Relaxed crystal structures

MgRhBi (Cmcm), relaxed in r2SCAN+rVV10:
{"group": "Cmcm", "cell": {"a": 4.308, "b": 9.462, "c": 5.688}, "sites": [["Mg", "4a", 0, 0, 0], ["Rh", "4c", 0, 0.4154, 0.25], ["Bi", "4c", 0, 0.7048, 0.25]]}

Sr3Pd2Bi3 (Cmcm), relaxed in r2SCAN+rVV10:
{"group": "Cmcm", "cell": {"a": 4.805, "b": 11.705, "c": 16.222}, "sites": [["Sr", "4c", 0, 0.1344, 0.25], ["Sr", "8f", 0, 0.4134, 0.1094], ["Pd", "8f", 0, 0.2984, 0.6021], ["Bi", "4c", 0, 0.8356, 0.25], ["Bi", "8f", 0, 0.1283, 0.0346]]}

Li2Sr3Bi3 (Cmcm), relaxed in r2SCAN+rVV10:
{"group": "Cmcm", "cell": {"a": 4.826, "b": 12.504, "c": 16.427}, "sites": [["Sr", "4c", 0, 0.1439, 0.25], ["Sr", "8f", 0, 0.4188, 0.1046], ["Li", "8f", 0, 0.2736, 0.586], ["Bi", "4c", 0, 0.8425, 0.25], ["Bi", "8f", 0, 0.1201, 0.0487]]}

BaAu3Bi3 (P63/m), relaxed in r2SCAN+rVV10:
{"group": "P6_3/m", "cell": {"a": 9.634, "c": 4.865}, "sites": [["Ba", "2c", "1/3", "2/3", 0.25], ["Au", "6h", 0.4664, 0.0594, 0.25], ["Bi", "6h", 0.2941, 0.2316, 0.25]]}

LaMgBi2 (P4/nmm), relaxed in r2SCAN+rVV10:
{"group": "P4/nmm", "origin": 2, "cell": {"a": 4.591, "c": 11.305}, "sites": [["La", "2c", 0.25, 0.25, 0.2794], ["Mg", "2a", 0.75, 0.25, 0], ["Bi", "2b", 0.75, 0.25, 0.5], ["Bi", "2c", 0.25, 0.25, 0.8258]]}

LaMgBi2 (P4/nmm), relaxed in PBEsol:
{"group": "P4/nmm", "origin": 2, "cell": {"a": 4.587, "c": 11.013}, "sites": [["La", "2c", 0.25, 0.25, 0.2761], ["Mg", "2a", 0.75, 0.25, 0], ["Bi", "2b", 0.75, 0.25, 0.5], ["Bi", "2c", 0.25, 0.25, 0.8191]]}

RhAuBi4 (C2/m), relaxed in r2SCAN+rVV10:
{"group": "C2/m", "cell": {"a": 12.804, "b": 4.22, "c": 11.759, "beta": 102.51}, "sites": [["Rh", "4i", 0.2246, 0, 0.9176], ["Au", "4i", 0.2162, 0, 0.4078], ["Bi", "4i", 0.1567, 0, 0.1386], ["Bi", "4i", 0.1598, 0, 0.6784], ["Bi", "4i", 0.4181, 0, 0.104], ["Bi", "4i", 0.4428, 0, 0.6059]]}
